Relaxed structures from a DFT study of the coincidence interface of Cu(111) with W(110)

They can include metastable forms and reference structures, such as a clean host or a free molecule. Learned potentials proposed many of the starting structures, and made any amorphous part.

A slab (Cu81W64), relaxed in r2SCAN with the first 16 atoms held:
145
Lattice="0 8.7579 0 -12.641 0 0 0 0 28.0547" pbc="T T F"
W -11.077 0 22.056
W -7.917 0 22.056
W -4.757 0 22.056
W -1.596 0 22.056
W -9.497 2.189 22.056
W -6.337 2.189 22.056
W -3.176 2.189 22.056
W -0.016 2.189 22.056
W -11.077 4.379 22.056
W -7.917 4.379 22.056
W -4.757 4.379 22.056
W -1.596 4.379 22.056
W -9.497 6.568 22.056
W -6.337 6.568 22.056
W -3.176 6.568 22.056
W -0.016 6.568 22.056
Cu -11.995 1.091 6.795
Cu -6.998 1.091 6.795
Cu -4.445 1.066 6.768
Cu -1.907 1.066 6.768
Cu -5.706 3.249 6.841
Cu -3.176 3.239 6.848
Cu -0.647 3.249 6.841
Cu -4.435 5.411 6.821
Cu -1.918 5.411 6.821
Cu -5.707 7.625 6.797
Cu -3.176 7.613 6.762
Cu -0.646 7.625 6.797
Cu -9.497 1.096 6.875
Cu -10.754 3.289 6.862
Cu -8.24 3.289 6.862
Cu -12.032 5.452 6.877
Cu -9.497 5.478 6.899
Cu -6.961 5.452 6.877
Cu -10.763 7.654 6.897
Cu -8.231 7.654 6.897
Cu -3.176 0.307 8.776
Cu -5.758 0.363 8.757
Cu -0.595 0.363 8.757
Cu -4.424 6.84 8.81
Cu -1.929 6.84 8.81
Cu -10.751 0.375 8.921
Cu -8.243 0.375 8.921
Cu -4.432 2.486 8.882
Cu -1.92 2.486 8.882
Cu -12.016 2.552 8.884
Cu -9.497 2.578 8.911
Cu -6.978 2.552 8.884
Cu -5.686 4.685 8.898
Cu -3.176 4.679 8.935
Cu -0.667 4.685 8.898
Cu -10.77 4.752 8.93
Cu -8.224 4.752 8.93
Cu -12.053 6.918 8.918
Cu -6.941 6.918 8.918
Cu -9.497 6.943 8.95
Cu -4.611 8.318 10.667
Cu -1.741 8.318 10.667
Cu -5.737 1.764 10.909
Cu -0.616 1.764 10.909
Cu -5.672 6.107 10.946
Cu -0.681 6.107 10.946
Cu -3.176 1.65 10.966
Cu -10.747 1.882 10.962
Cu -8.247 1.882 10.962
Cu -4.422 3.866 10.983
Cu -1.931 3.866 10.983
Cu -12.037 4.01 10.972
Cu -6.957 4.01 10.972
Cu -9.497 4.081 10.985
Cu -10.764 6.233 10.99
Cu -8.229 6.233 10.99
Cu -11.994 8.373 10.958
Cu -9.497 8.449 11.017
Cu -6.999 8.373 10.958
Cu -3.176 6.13 11.086
Cu -3.176 8.343 12.394
Cu -11.881 1.088 12.998
Cu -7.113 1.088 12.998
Cu -11.988 5.559 13.044
Cu -7.006 5.559 13.044
Cu -5.594 7.529 13
Cu -0.759 7.529 13
Cu -4.733 1.023 13.109
Cu -1.62 1.023 13.109
Cu -9.497 1.332 13.11
Cu -3.176 2.938 13.138
Cu -5.909 3.097 13.057
Cu -0.444 3.097 13.057
Cu -10.718 3.498 13.087
Cu -8.276 3.498 13.087
Cu -4.649 4.998 13.129
Cu -1.703 4.998 13.129
Cu -9.497 5.712 13.136
Cu -10.773 7.795 13.092
Cu -8.221 7.795 13.092
Cu -3.176 6.62 13.638
W -6.347 0 15.313
W -3.176 0.031 15.274
W -0.006 0 15.313
W -11.072 2.163 15.331
W -7.922 2.163 15.331
W -12.624 4.37 15.348
W -6.37 4.37 15.348
W -9.497 8.724 15.342
W -4.748 2.232 15.355
W -1.605 2.232 15.355
W -9.497 4.342 15.37
W -3.176 4.421 15.374
W -11.065 6.541 15.357
W -7.929 6.541 15.357
W -4.848 6.574 15.423
W -1.505 6.574 15.423
W -4.755 0.014 17.578
W -1.598 0.014 17.578
W -9.497 2.171 17.593
W -6.337 2.187 17.586
W -3.176 2.197 17.588
W -0.015 2.187 17.586
W -11.074 4.365 17.603
W -7.919 4.365 17.603
W -4.76 4.384 17.61
W -1.593 4.384 17.61
W -9.497 6.558 17.602
W -6.347 6.571 17.615
W -3.176 6.587 17.598
W -0.006 6.571 17.615
W -11.077 8.751 17.588
W -7.917 8.751 17.588
W -6.335 0.002 19.858
W -3.176 0.005 19.855
W -0.018 0.002 19.858
W -11.078 2.185 19.859
W -7.916 2.185 19.859
W -4.756 2.189 19.86
W -1.597 2.189 19.86
W -9.497 4.374 19.865
W -6.336 4.376 19.863
W -3.176 4.381 19.86
W -0.017 4.376 19.863
W -11.077 6.567 19.864
W -7.916 6.567 19.864
W -4.755 6.573 19.863
W -1.598 6.573 19.863
W -9.497 8.756 19.863

A slab (Cu76W64), relaxed in r2SCAN with the first 16 atoms held:
140
Lattice="0 8.7579 0 -12.641 0 0 0 0 28.0547" pbc="T T F"
W -11.054 0 22.056
W -7.893 0 22.056
W -4.733 0 22.056
W -1.573 0 22.056
W -12.634 2.189 22.056
W -9.473 2.189 22.056
W -6.313 2.189 22.056
W -3.153 2.189 22.056
W -11.054 4.379 22.056
W -7.893 4.379 22.056
W -4.733 4.379 22.056
W -1.573 4.379 22.056
W -12.634 6.568 22.056
W -9.473 6.568 22.056
W -6.313 6.568 22.056
W -3.153 6.568 22.056
Cu -4.41 0.349 7.124
Cu -1.896 0.349 7.124
Cu -12.006 0.37 7.139
Cu -6.941 0.37 7.139
Cu -5.674 2.545 7.123
Cu -3.153 2.538 7.129
Cu -0.632 2.545 7.123
Cu -12.006 4.749 7.139
Cu -6.941 4.749 7.139
Cu -4.41 4.728 7.124
Cu -1.896 4.728 7.124
Cu -5.674 6.924 7.123
Cu -3.153 6.917 7.129
Cu -0.632 6.924 7.123
Cu -9.473 0.396 7.17
Cu -10.738 2.577 7.162
Cu -8.208 2.577 7.162
Cu -9.473 4.775 7.17
Cu -10.738 6.956 7.162
Cu -8.208 6.956 7.162
Cu -12.016 1.839 9.168
Cu -6.931 1.839 9.168
Cu -4.401 1.776 9.173
Cu -1.905 1.776 9.173
Cu -9.473 1.896 9.214
Cu -5.659 3.988 9.156
Cu -3.153 3.959 9.189
Cu -0.647 3.988 9.156
Cu -10.741 4.07 9.196
Cu -8.206 4.07 9.196
Cu -12.016 6.218 9.168
Cu -6.931 6.218 9.168
Cu -4.401 6.155 9.173
Cu -1.905 6.155 9.173
Cu -9.473 6.275 9.214
Cu -3.153 8.338 9.189
Cu -10.741 8.449 9.196
Cu -8.206 8.449 9.196
Cu -5.659 8.367 9.156
Cu -0.647 8.367 9.156
Cu -5.691 1.036 11.195
Cu -0.614 1.036 11.195
Cu -4.434 3.146 11.25
Cu -1.871 3.146 11.25
Cu -12 3.332 11.199
Cu -6.947 3.332 11.199
Cu -5.691 5.414 11.195
Cu -0.614 5.414 11.195
Cu -4.434 7.525 11.25
Cu -1.871 7.525 11.25
Cu -12 7.711 11.199
Cu -6.947 7.711 11.199
Cu -3.153 0.927 11.282
Cu -10.748 1.235 11.264
Cu -8.199 1.235 11.264
Cu -9.473 3.462 11.302
Cu -3.153 5.306 11.282
Cu -10.748 5.614 11.264
Cu -8.199 5.614 11.264
Cu -9.473 7.841 11.302
Cu -4.697 0.126 13.275
Cu -1.609 0.126 13.275
Cu -9.473 2.034 13.293
Cu -6.298 2.198 13.271
Cu -0.007 2.198 13.271
Cu -3.153 2.352 13.281
Cu -11.035 4.263 13.284
Cu -7.912 4.263 13.284
Cu -4.697 4.505 13.275
Cu -1.609 4.505 13.275
Cu -9.473 6.412 13.293
Cu -6.298 6.577 13.271
Cu -0.007 6.577 13.271
Cu -3.153 6.731 13.281
Cu -11.035 8.642 13.284
Cu -7.912 8.642 13.284
W -12.638 0 15.343
W -6.309 0 15.343
W -11.059 2.187 15.35
W -7.888 2.187 15.35
W -12.638 4.379 15.343
W -6.309 4.379 15.343
W -11.059 6.566 15.35
W -7.888 6.566 15.35
W -3.153 0.001 15.362
W -4.732 2.191 15.353
W -1.574 2.191 15.353
W -9.473 4.377 15.357
W -3.153 4.38 15.362
W -4.732 6.57 15.353
W -1.574 6.57 15.353
W -9.473 8.756 15.357
W -4.734 0.003 17.592
W -1.572 0.003 17.592
W -12.634 2.189 17.589
W -9.473 2.185 17.591
W -6.313 2.189 17.589
W -3.153 2.193 17.595
W -11.054 4.376 17.589
W -7.893 4.376 17.589
W -4.734 4.382 17.592
W -1.572 4.382 17.592
W -12.634 6.568 17.589
W -9.473 6.564 17.591
W -6.313 6.568 17.589
W -3.153 6.572 17.595
W -11.054 8.755 17.589
W -7.893 8.755 17.589
W -12.633 0 19.858
W -9.473 0 19.859
W -6.314 0 19.858
W -3.153 0 19.86
W -11.053 2.189 19.859
W -7.894 2.189 19.859
W -4.733 2.19 19.86
W -1.572 2.19 19.86
W -12.633 4.379 19.858
W -9.473 4.379 19.859
W -6.314 4.379 19.858
W -3.153 4.379 19.86
W -11.053 6.568 19.859
W -7.894 6.568 19.859
W -4.733 6.568 19.86
W -1.572 6.568 19.86

A slab (Cu77W64), relaxed in r2SCAN with the first 16 atoms held:
141
Lattice="0 8.7579 0 -12.641 0 0 0 0 28.0547" pbc="T T F"
W -11.082 0 22.056
W -7.922 0 22.056
W -4.761 0 22.056
W -1.601 0 22.056
W -9.502 2.189 22.056
W -6.341 2.189 22.056
W -3.181 2.189 22.056
W -0.021 2.189 22.056
W -11.082 4.379 22.056
W -7.922 4.379 22.056
W -4.761 4.379 22.056
W -1.601 4.379 22.056
W -9.502 6.568 22.056
W -6.341 6.568 22.056
W -3.181 6.568 22.056
W -0.021 6.568 22.056
Cu -11.559 0.383 7.058
Cu -9.029 0.395 7.086
Cu -6.502 0.392 7.11
Cu -3.972 0.376 7.102
Cu -1.448 0.374 7.089
Cu -10.299 2.576 7.067
Cu -7.763 2.591 7.098
Cu -5.235 2.569 7.092
Cu -2.707 2.556 7.091
Cu -0.192 2.565 7.092
Cu -1.444 4.75 7.072
Cu -11.571 4.756 7.079
Cu -9.037 4.773 7.083
Cu -6.504 4.78 7.097
Cu -3.971 4.752 7.069
Cu -2.708 6.942 7.072
Cu -0.18 6.948 7.059
Cu -10.301 6.953 7.072
Cu -7.772 6.968 7.1
Cu -5.24 6.959 7.101
Cu -11.566 1.826 9.104
Cu -3.959 1.832 9.139
Cu -9.037 1.87 9.117
Cu -6.507 1.862 9.139
Cu -10.314 4.028 9.105
Cu -5.242 4.03 9.107
Cu -2.686 4.006 9.11
Cu -7.782 4.08 9.135
Cu -11.573 6.201 9.117
Cu -9.044 6.242 9.123
Cu -3.968 6.195 9.102
Cu -1.418 6.197 9.101
Cu -6.519 6.266 9.145
Cu -10.303 8.41 9.104
Cu -7.771 8.443 9.147
Cu -2.7 8.373 9.13
Cu -0.166 8.39 9.108
Cu -1.445 1.801 9.161
Cu -0.195 3.999 9.152
Cu -5.237 8.428 9.154
Cu -10.287 1.1 11.146
Cu -3.946 3.351 11.145
Cu -10.288 5.476 11.141
Cu -5.308 5.488 11.127
Cu -2.634 5.478 11.118
Cu -2.739 1.002 11.216
Cu -0.12 1.035 11.196
Cu -7.82 1.175 11.203
Cu -5.22 1.205 11.217
Cu -11.531 3.234 11.171
Cu -6.577 3.342 11.164
Cu -9.057 3.358 11.191
Cu -0.143 5.377 11.246
Cu -11.517 7.606 11.186
Cu -4.006 7.61 11.151
Cu -1.364 7.628 11.155
Cu -9.047 7.724 11.172
Cu -1.456 3.177 11.259
Cu -7.797 5.596 11.256
Cu -6.494 7.795 11.268
Cu -3.968 5.458 13.113
Cu -1.357 0.484 13.229
Cu -6.596 1.702 13.237
Cu -5.295 3.635 13.168
Cu -2.652 7.295 13.162
Cu -11.147 0.139 13.259
Cu -9.456 2.079 13.264
Cu -3.111 2.355 13.261
Cu -12.632 2.507 13.254
Cu -7.891 4.149 13.274
Cu -11.125 4.521 13.254
Cu -1.555 4.645 13.265
Cu -6.373 6.321 13.273
Cu -9.488 6.453 13.258
Cu -0.052 6.818 13.266
Cu -7.965 8.447 13.261
Cu -4.808 8.627 13.266
W -9.513 0.001 15.343
W -3.152 0.032 15.336
W -11.078 2.191 15.344
W -4.787 2.157 15.335
W -3.207 4.346 15.349
W -9.507 4.377 15.339
W -11.085 6.572 15.343
W -4.73 6.602 15.347
W -7.931 2.199 15.377
W -1.584 2.207 15.364
W -6.334 4.402 15.38
W -0.018 4.386 15.366
W -1.607 6.547 15.38
W -7.93 6.562 15.36
W -6.359 8.74 15.36
W -0.017 8.751 15.378
W -11.081 0.002 17.593
W -4.76 0.001 17.593
W -1.602 0.006 17.601
W -9.504 2.19 17.592
W -6.342 2.184 17.598
W -3.184 2.189 17.594
W -0.018 2.195 17.601
W -11.08 4.382 17.593
W -7.924 4.38 17.599
W -4.761 4.376 17.594
W -1.604 4.379 17.602
W -9.505 6.567 17.592
W -6.34 6.57 17.599
W -3.183 6.572 17.595
W -0.02 6.57 17.601
W -7.926 8.753 17.598
W -9.501 0 19.861
W -6.342 0 19.862
W -3.182 0 19.861
W -0.021 0 19.864
W -11.082 2.19 19.862
W -7.922 2.19 19.862
W -4.762 2.19 19.861
W -1.602 2.19 19.863
W -9.503 4.379 19.861
W -6.342 4.379 19.862
W -3.182 4.379 19.861
W -0.021 4.379 19.864
W -11.081 6.569 19.862
W -7.922 6.568 19.862
W -4.762 6.569 19.861
W -1.601 6.569 19.863

A slab (Cu77W64), relaxed in r2SCAN with the first 16 atoms held:
141
Lattice="0 8.7579 0 -12.641 0 0 0 0 28.0547" pbc="T T F"
W -11.082 0 22.056
W -7.922 0 22.056
W -4.761 0 22.056
W -1.601 0 22.056
W -9.502 2.189 22.056
W -6.341 2.189 22.056
W -3.181 2.189 22.056
W -0.021 2.189 22.056
W -11.082 4.379 22.056
W -7.922 4.379 22.056
W -4.761 4.379 22.056
W -1.601 4.379 22.056
W -9.502 6.568 22.056
W -6.341 6.568 22.056
W -3.181 6.568 22.056
W -0.021 6.568 22.056
Cu -11.867 0.384 7.062
Cu -9.332 0.399 7.093
Cu -6.804 0.378 7.088
Cu -4.276 0.365 7.086
Cu -1.76 0.373 7.087
Cu -10.606 2.581 7.078
Cu -8.072 2.588 7.092
Cu -5.54 2.561 7.064
Cu -3.012 2.558 7.068
Cu -0.499 2.564 7.075
Cu -11.87 4.761 7.068
Cu -9.34 4.777 7.095
Cu -6.808 4.768 7.096
Cu -4.276 4.75 7.066
Cu -1.749 4.755 7.055
Cu -5.541 6.943 7.097
Cu -3.016 6.941 7.083
Cu -0.487 6.949 7.053
Cu -10.598 6.961 7.081
Cu -8.07 6.959 7.105
Cu -11.881 1.836 9.099
Cu -6.81 1.839 9.102
Cu -4.255 1.815 9.105
Cu -1.763 1.807 9.147
Cu -9.349 1.888 9.129
Cu -5.536 4.004 9.095
Cu -2.986 4.005 9.094
Cu -0.5 4.009 9.113
Cu -10.612 4.05 9.116
Cu -8.087 4.075 9.138
Cu -11.872 6.218 9.098
Cu -6.806 6.238 9.148
Cu -4.268 6.182 9.122
Cu -1.733 6.198 9.102
Cu -9.339 6.252 9.141
Cu -10.605 8.436 9.112
Cu -8.075 8.429 9.135
Cu -5.528 8.399 9.134
Cu -0.492 8.392 9.098
Cu -3.012 8.368 9.154
Cu -5.516 1.162 11.14
Cu -11.856 3.282 11.135
Cu -6.878 3.299 11.121
Cu -4.204 3.289 11.112
Cu -5.575 5.422 11.143
Cu -2.931 5.438 11.147
Cu -11.854 7.665 11.141
Cu -0.457 1.042 11.166
Cu -10.624 1.165 11.183
Cu -8.144 1.152 11.161
Cu -1.712 3.185 11.241
Cu -9.366 3.403 11.248
Cu -0.444 5.413 11.183
Cu -10.613 5.531 11.164
Cu -4.306 7.57 11.207
Cu -1.686 7.602 11.189
Cu -9.388 7.741 11.198
Cu -6.788 7.772 11.214
Cu -3.026 0.985 11.252
Cu -8.063 5.604 11.262
Cu -5.539 3.284 13.108
Cu -1.566 0.324 13.248
Cu -6.863 1.456 13.166
Cu -0.063 2.338 13.249
Cu -4.221 5.117 13.154
Cu -2.926 7.06 13.221
Cu -8.166 8.277 13.234
Cu -4.692 0.157 13.255
Cu -9.469 1.962 13.269
Cu -3.135 2.452 13.259
Cu -7.952 4.129 13.267
Cu -11.069 4.27 13.252
Cu -1.629 4.627 13.261
Cu -9.54 6.263 13.255
Cu -6.392 6.425 13.261
Cu -0.087 6.713 13.255
Cu -11.038 8.654 13.26
W -0.018 0 15.34
W -11.087 2.186 15.335
W -4.787 2.157 15.344
W -6.312 4.41 15.344
W -0.023 4.382 15.339
W -11.092 6.569 15.338
W -4.733 6.599 15.33
W -6.366 8.725 15.33
W -9.511 0.008 15.371
W -3.164 0.016 15.358
W -7.915 2.211 15.376
W -1.598 2.196 15.36
W -9.51 4.371 15.354
W -3.188 4.357 15.374
W -7.938 6.551 15.356
W -1.597 6.559 15.373
W -11.084 -0.001 17.588
W -4.764 -0.001 17.59
W -1.598 0.006 17.598
W -9.504 2.189 17.595
W -6.342 2.186 17.59
W -3.184 2.189 17.598
W -0.02 2.192 17.59
W -11.084 4.377 17.588
W -7.92 4.379 17.596
W -4.763 4.382 17.59
W -1.601 4.38 17.597
W -9.506 6.562 17.595
W -6.34 6.569 17.589
W -3.182 6.575 17.597
W -0.02 6.57 17.589
W -7.922 8.751 17.595
W -9.503 0 19.86
W -6.342 0 19.858
W -3.182 0 19.861
W -0.021 0 19.859
W -11.083 2.19 19.859
W -7.923 2.19 19.86
W -4.762 2.189 19.859
W -1.602 2.19 19.862
W -9.502 4.379 19.861
W -6.342 4.379 19.858
W -3.181 4.379 19.861
W -0.021 4.379 19.859
W -11.082 6.568 19.859
W -7.922 6.568 19.86
W -4.762 6.569 19.859
W -1.601 6.568 19.861

A slab (Cu78W64), relaxed in r2SCAN with the first 16 atoms held:
142
Lattice="0 8.7579 0 -12.641 0 0 0 0 28.0547" pbc="T T F"
W -11.061 0 22.056
W -7.901 0 22.056
W -4.74 0 22.056
W -1.58 0 22.056
W -9.481 2.189 22.056
W -6.32 2.189 22.056
W -3.16 2.189 22.056
W 0 2.189 22.056
W -11.061 4.379 22.056
W -7.901 4.379 22.056
W -4.74 4.379 22.056
W -1.58 4.379 22.056
W -9.481 6.568 22.056
W -6.32 6.568 22.056
W -3.16 6.568 22.056
W 0 6.568 22.056
Cu -9.976 0.586 7.028
Cu -7.44 0.577 6.994
Cu -4.906 0.589 6.986
Cu -2.377 0.599 7.014
Cu -11.239 2.788 7.048
Cu -8.709 2.768 7.008
Cu -6.172 2.772 6.987
Cu -3.64 2.782 6.994
Cu -1.116 2.795 7.043
Cu -9.976 4.965 7.028
Cu -7.44 4.956 6.994
Cu -4.906 4.968 6.986
Cu -2.377 4.978 7.014
Cu -8.709 7.147 7.008
Cu -11.239 7.167 7.048
Cu -6.172 7.151 6.987
Cu -3.64 7.161 6.994
Cu -1.116 7.174 7.043
Cu -12.498 0.607 7.056
Cu -12.498 4.986 7.056
Cu -7.419 2.03 9.025
Cu -4.901 2.039 9.032
Cu -8.697 4.221 9.038
Cu -6.152 4.223 9.027
Cu -3.65 4.23 9.034
Cu -7.419 6.409 9.025
Cu -4.901 6.417 9.032
Cu -8.697 8.6 9.038
Cu -6.152 8.602 9.027
Cu -3.65 8.609 9.034
Cu -9.977 2.041 9.06
Cu -2.39 2.048 9.054
Cu -12.513 2.072 9.108
Cu -11.252 4.247 9.088
Cu -1.127 4.256 9.089
Cu -9.977 6.42 9.06
Cu -2.39 6.427 9.054
Cu -12.513 6.451 9.108
Cu -11.252 8.626 9.088
Cu -1.127 8.635 9.089
Cu -11.275 1.332 11.148
Cu -8.677 1.335 11.059
Cu -6.113 1.279 11.093
Cu -3.629 1.255 11.105
Cu -4.858 3.442 11.127
Cu -9.985 3.527 11.086
Cu -7.379 3.501 11.059
Cu -2.4 3.478 11.095
Cu -3.629 5.634 11.105
Cu -11.275 5.711 11.148
Cu -8.677 5.714 11.059
Cu -6.113 5.658 11.093
Cu -4.858 7.821 11.127
Cu -9.985 7.906 11.086
Cu -7.379 7.88 11.059
Cu -2.4 7.857 11.095
Cu -1.171 1.322 11.171
Cu -12.56 3.523 11.21
Cu -1.171 5.701 11.171
Cu -12.56 7.902 11.21
Cu -7.402 0.84 13.123
Cu -8.653 3.289 13.104
Cu -7.402 5.219 13.123
Cu -8.653 7.668 13.104
Cu -4.756 0.48 13.208
Cu -9.916 1.378 13.166
Cu -3.266 2.487 13.217
Cu -6.111 2.823 13.179
Cu -11.209 3.806 13.234
Cu -1.507 4.261 13.242
Cu -4.756 4.859 13.208
Cu -9.916 5.757 13.166
Cu -3.266 6.866 13.217
Cu -6.111 7.202 13.179
Cu -11.209 8.185 13.234
Cu -1.507 8.64 13.242
Cu -12.601 1.826 13.253
Cu -12.601 6.205 13.253
W -3.168 0.01 15.313
W -1.591 2.188 15.306
W -3.168 4.389 15.313
W -1.591 6.567 15.306
W -6.324 0.005 15.367
W -11.052 2.183 15.383
W -7.897 2.189 15.362
W -4.749 2.197 15.356
W -12.639 4.375 15.358
W -9.472 4.373 15.371
W -6.324 4.384 15.367
W -11.052 6.562 15.383
W -7.897 6.568 15.362
W -4.749 6.576 15.356
W -12.639 8.754 15.358
W -9.472 8.751 15.371
W -7.899 0.002 17.608
W -4.736 0.009 17.591
W -1.584 0 17.57
W -9.48 2.186 17.611
W -6.319 2.196 17.605
W -3.157 2.196 17.572
W -0.007 2.185 17.589
W -11.063 4.373 17.607
W -7.899 4.381 17.608
W -4.736 4.388 17.591
W -1.584 4.379 17.57
W -9.48 6.565 17.611
W -6.319 6.575 17.605
W -3.157 6.575 17.572
W -0.007 6.564 17.589
W -11.063 8.752 17.607
W -9.483 0 19.866
W -6.316 0.001 19.864
W -3.158 0.001 19.853
W -0.005 0 19.859
W -11.065 2.189 19.864
W -7.899 2.19 19.866
W -4.736 2.191 19.859
W -1.582 2.19 19.852
W -9.483 4.379 19.866
W -6.316 4.38 19.864
W -3.158 4.38 19.853
W -0.005 4.379 19.859
W -11.065 6.568 19.864
W -7.899 6.569 19.866
W -4.736 6.57 19.859
W -1.582 6.569 19.852

A slab (Cu79W64), relaxed in r2SCAN with the first 16 atoms held:
143
Lattice="0 8.7579 0 -12.641 0 0 0 0 28.0547" pbc="T T F"
W -11.067 0 22.056
W -7.907 0 22.056
W -4.747 0 22.056
W -1.586 0 22.056
W -9.487 2.189 22.056
W -6.327 2.189 22.056
W -3.167 2.189 22.056
W -0.006 2.189 22.056
W -11.067 4.379 22.056
W -7.907 4.379 22.056
W -4.747 4.379 22.056
W -1.586 4.379 22.056
W -9.487 6.568 22.056
W -6.327 6.568 22.056
W -3.167 6.568 22.056
W -0.006 6.568 22.056
Cu -10.334 1.038 6.946
Cu -7.798 1.03 6.91
Cu -5.263 1.037 6.944
Cu -9.062 3.22 6.923
Cu -6.53 3.221 6.911
Cu -10.329 5.418 6.943
Cu -7.799 5.409 6.902
Cu -5.267 5.42 6.925
Cu -9.067 7.602 6.913
Cu -6.532 7.603 6.91
Cu -2.743 1.057 7.01
Cu -0.225 1.058 7.005
Cu -11.594 3.239 6.974
Cu -4.003 3.239 6.956
Cu -1.481 3.255 7
Cu -2.739 5.444 6.995
Cu -0.214 5.441 6.998
Cu -11.599 7.618 6.975
Cu -4.001 7.619 6.979
Cu -1.482 7.632 7.025
Cu -6.544 4.664 8.948
Cu -7.797 6.852 8.944
Cu -11.592 0.326 9.015
Cu -9.05 0.287 8.955
Cu -6.54 0.283 8.959
Cu -4.018 0.311 9.034
Cu -10.308 2.492 8.981
Cu -7.782 2.467 8.959
Cu -5.279 2.484 8.972
Cu -2.753 2.537 9.033
Cu -0.214 2.534 9.033
Cu -11.578 4.704 9.014
Cu -9.044 4.664 8.958
Cu -4.021 4.698 8.989
Cu -1.477 4.734 9.044
Cu -10.317 6.873 8.976
Cu -5.291 6.861 8.968
Cu -0.217 6.911 9.049
Cu -1.497 0.344 9.076
Cu -2.755 6.909 9.063
Cu -9.012 1.7 11.014
Cu -11.564 1.825 11.049
Cu -10.282 3.947 11.023
Cu -7.769 3.853 11.034
Cu -5.297 3.9 11.009
Cu -9.034 6.082 11.007
Cu -6.556 6.056 11.025
Cu -4.063 6.153 11.047
Cu -7.785 8.241 11.027
Cu -10.293 8.33 11.015
Cu -5.304 8.256 11.034
Cu -6.512 1.655 11.054
Cu -4.029 1.768 11.062
Cu -1.477 1.879 11.087
Cu -2.758 4.051 11.07
Cu -0.207 4.057 11.086
Cu -11.575 6.204 11.055
Cu -1.504 6.249 11.132
Cu -0.221 8.434 11.096
Cu -2.812 8.378 11.186
Cu -5.045 0.674 13.148
Cu -7.748 0.786 13.146
Cu -10.294 1.076 13.061
Cu -2.688 1.353 13.136
Cu -9.041 3.088 13.094
Cu -3.993 3.308 13.06
Cu -11.564 3.457 13.108
Cu -7.793 5.173 13.141
Cu -5.284 5.269 13.074
Cu -10.31 5.455 13.065
Cu -6.48 7.36 13.141
Cu -9.056 7.477 13.087
Cu -11.543 7.828 13.111
Cu -0.17 1.408 13.178
Cu -6.45 2.911 13.162
Cu -1.515 3.707 13.205
Cu -0.198 5.793 13.186
Cu -2.911 5.975 13.197
Cu -1.456 8.015 13.216
W -9.485 0.012 15.347
W -4.743 2.19 15.33
W -9.485 4.393 15.35
W -6.329 4.402 15.347
W -3.174 4.377 15.338
W -4.752 6.594 15.304
W -3.175 8.727 15.312
W -6.337 0.028 15.36
W -11.061 2.178 15.354
W -7.911 2.221 15.363
W -1.581 2.169 15.373
W -12.638 4.349 15.38
W -1.576 6.54 15.386
W -11.062 6.558 15.358
W -7.91 6.598 15.354
W -12.636 8.733 15.38
W -7.908 0.013 17.602
W -4.744 0.003 17.582
W -9.486 2.195 17.601
W -6.324 2.202 17.593
W -3.169 2.181 17.584
W -0.006 2.178 17.606
W -11.064 4.374 17.604
W -7.904 4.393 17.596
W -4.746 4.387 17.579
W -1.589 4.367 17.603
W -9.484 6.574 17.599
W -6.322 6.583 17.585
W -3.171 6.564 17.587
W -0.002 6.556 17.612
W -1.592 8.744 17.595
W -11.065 8.754 17.603
W -9.485 0.001 19.863
W -6.324 0.002 19.859
W -11.066 2.189 19.863
W -7.904 2.193 19.862
W -4.746 2.191 19.855
W -1.588 2.186 19.862
W -9.485 4.38 19.862
W -6.324 4.383 19.859
W -3.168 4.378 19.856
W -0.007 4.375 19.865
W -11.067 6.567 19.864
W -7.904 6.571 19.861
W -4.746 6.57 19.855
W -1.589 6.566 19.863
W -3.168 8.757 19.857
W -0.008 8.756 19.864
